Relaxed surfaces of Rh2HfSi (Fm-3m)

Miller indices refer to the conventional cell with roughly a = 6.2 Å. A slab's termination, or an adsorbate's site, needn't be the most stable one. Unless it was free, the lattice is the bulk crystal's, which may come from another functional.

A (110) slab (7 Hf, 14 Rh and 7 Si atoms), relaxed in r2SCAN with the first 12 atoms held:
28
Lattice="4.3921 0 0 0 6.2113 0 0 0 28.1762" pbc="T T F"
Hf 0 0 11.892
Rh 2.196 1.553 11.892
Si 0 3.106 11.892
Rh 2.196 4.658 11.892
Si 2.196 0 14.088
Rh 0 1.553 14.088
Hf 2.196 3.106 14.088
Rh 0 4.658 14.088
Hf 0 0 16.284
Rh 2.196 1.553 16.284
Si 0 3.106 16.284
Rh 2.196 4.658 16.284
Hf 0 0 7.366
Si 0 3.106 7.565
Rh 2.196 1.613 7.652
Rh 2.196 4.598 7.652
Si 2.196 0 9.53
Rh 0 1.466 9.674
Hf 2.196 3.106 9.728
Rh 0 4.745 9.674
Hf 2.196 3.106 18.448
Rh 0 1.466 18.503
Rh 0 4.745 18.503
Si 2.196 0 18.646
Rh 2.196 1.613 20.524
Rh 2.196 4.598 20.524
Si 0 3.106 20.611
Hf 0 0 20.81

A (111) slab (8 Hf, 16 Rh and 8 Si atoms), relaxed in r2SCAN with the first 14 atoms held:
32
Lattice="4.3921 0 0 0 7.6073 0 0 0 29.3444" pbc="T T F"
Rh 0 0 11.983
Rh 2.196 3.804 11.983
Hf 0 2.536 12.879
Hf 2.196 6.339 12.879
Rh 2.196 1.268 13.776
Rh 0 5.072 13.776
Si 0 0 14.672
Si 2.196 3.804 14.672
Rh 0 2.536 15.569
Rh 2.196 6.339 15.569
Hf 2.196 1.268 16.465
Hf 0 5.072 16.465
Rh 0 0 17.362
Rh 2.196 3.804 17.362
Si 0 2.58 7.868
Rh 2.196 1.489 8.665
Rh 0 5.011 8.676
Hf 0 7.605 9.091
Hf 2.196 3.92 9.217
Rh 2.196 6.451 10.269
Rh 0 2.466 10.356
Si 2.196 1.259 11.035
Si 0 5.127 11.042
Si 0 2.545 18.309
Si 2.196 6.284 18.302
Rh 2.196 1.338 18.989
Rh 0 4.96 19.075
Hf 0 7.491 20.127
Hf 2.196 3.806 20.253
Rh 0 2.315 20.68
Rh 2.196 6.4 20.668
Si 2.196 1.224 21.477

A (331) slab (16 Hf, 32 Rh and 16 Si atoms), relaxed in r2SCAN with the first 22 atoms held:
64
Lattice="8.7841 0 0 2.196 9.5723 0 0 0 26.3998" pbc="T T F"
Rh 2.196 5.542 11.419
Rh 6.588 5.542 11.419
Si 4.392 4.03 11.775
Si 8.784 4.03 11.775
Rh 2.196 2.519 12.131
Rh 6.588 2.519 12.131
Hf 4.392 1.008 12.487
Hf 8.784 1.008 12.487
Rh 4.392 9.068 12.844
Rh 8.784 9.068 12.844
Si 2.196 7.557 13.2
Si 6.588 7.557 13.2
Rh 4.392 6.046 13.556
Rh 8.784 6.046 13.556
Hf 2.196 4.534 13.912
Hf 6.588 4.534 13.912
Rh 4.392 3.023 14.269
Rh 8.784 3.023 14.269
Si 2.196 1.511 14.625
Si 6.588 1.511 14.625
Rh 0 0 14.981
Rh 4.392 0 14.981
Hf 6.601 9.136 7.424
Si 4.393 2.526 7.794
Hf 2.207 9.519 8.181
Rh 2.489 1.078 8.301
Rh 6.316 1.098 8.291
Rh 4.335 7.801 8.631
Rh 8.872 7.822 8.641
Si 2.205 6.522 9.011
Si 6.595 6.554 8.979
Hf 2.15 3.517 9.419
Hf 6.641 3.522 9.396
Rh 4.388 4.981 9.429
Rh 8.788 5.092 9.513
Rh 6.594 9.004 9.91
Rh 8.786 1.876 10.038
Rh 4.399 2.226 10.211
Si 2.188 0.445 10.485
Si 6.599 0.464 10.477
Rh 2.197 8.544 10.79
Hf 4.531 7.123 11.026
Hf 8.628 7.163 11.047
Hf 4.253 7.991 15.374
Hf 8.94 7.951 15.353
Rh 6.587 6.57 15.61
Si 4.4 5.097 15.915
Si 8.773 5.078 15.923
Rh 2.189 3.316 16.189
Rh 6.586 3.666 16.362
Rh 2.191 6.11 16.49
Rh 6.584 0.45 16.887
Rh 2.2 0.561 16.971
Hf 4.438 2.025 16.98
Hf 8.731 2.019 17.004
Si 2.189 8.56 17.421
Si 6.58 8.592 17.389
Rh 4.449 7.313 17.768
Rh 8.696 7.292 17.759
Rh 9.056 4.444 18.109
Rh 4.099 4.464 18.099
Hf 6.577 5.595 18.219
Si 2.195 3.016 18.606
Hf 2.183 5.978 18.975

A (211) slab (9 Hf, 18 Rh and 9 Si atoms), relaxed in r2SCAN with the first 12 atoms held:
36
Lattice="4.3921 0 0 0 10.7583 0 0 0 25.143" pbc="T T F"
Hf 0 0 11.304
Rh 0 2.69 11.304
Si 0 5.379 11.304
Rh 0 8.069 11.304
Si 2.196 1.793 12.572
Rh 2.196 4.483 12.572
Hf 2.196 7.172 12.572
Rh 2.196 9.862 12.572
Rh 0 0.897 13.839
Hf 0 3.586 13.839
Rh 0 6.276 13.839
Si 0 8.965 13.839
Rh 2.196 3.644 7.459
Hf 2.196 0.887 7.609
Rh 2.196 8.746 7.725
Si 2.196 6.15 7.771
Si 0 2.681 7.983
Hf 0 7.784 8.635
Rh 0 10.715 8.604
Rh 0 5.106 8.754
Hf 2.196 3.645 9.918
Si 2.196 9.2 10.018
Rh 2.196 6.34 10.177
Rh 2.196 0.96 10.257
Rh 2.196 2.626 14.886
Rh 2.196 8.004 14.966
Si 2.196 5.144 15.125
Hf 2.196 10.699 15.225
Rh 0 9.239 16.389
Rh 0 3.629 16.539
Hf 0 6.56 16.508
Si 0 0.905 17.16
Rh 2.196 5.598 17.419
Si 2.196 8.195 17.372
Hf 2.196 2.699 17.534
Rh 2.196 10.7 17.685
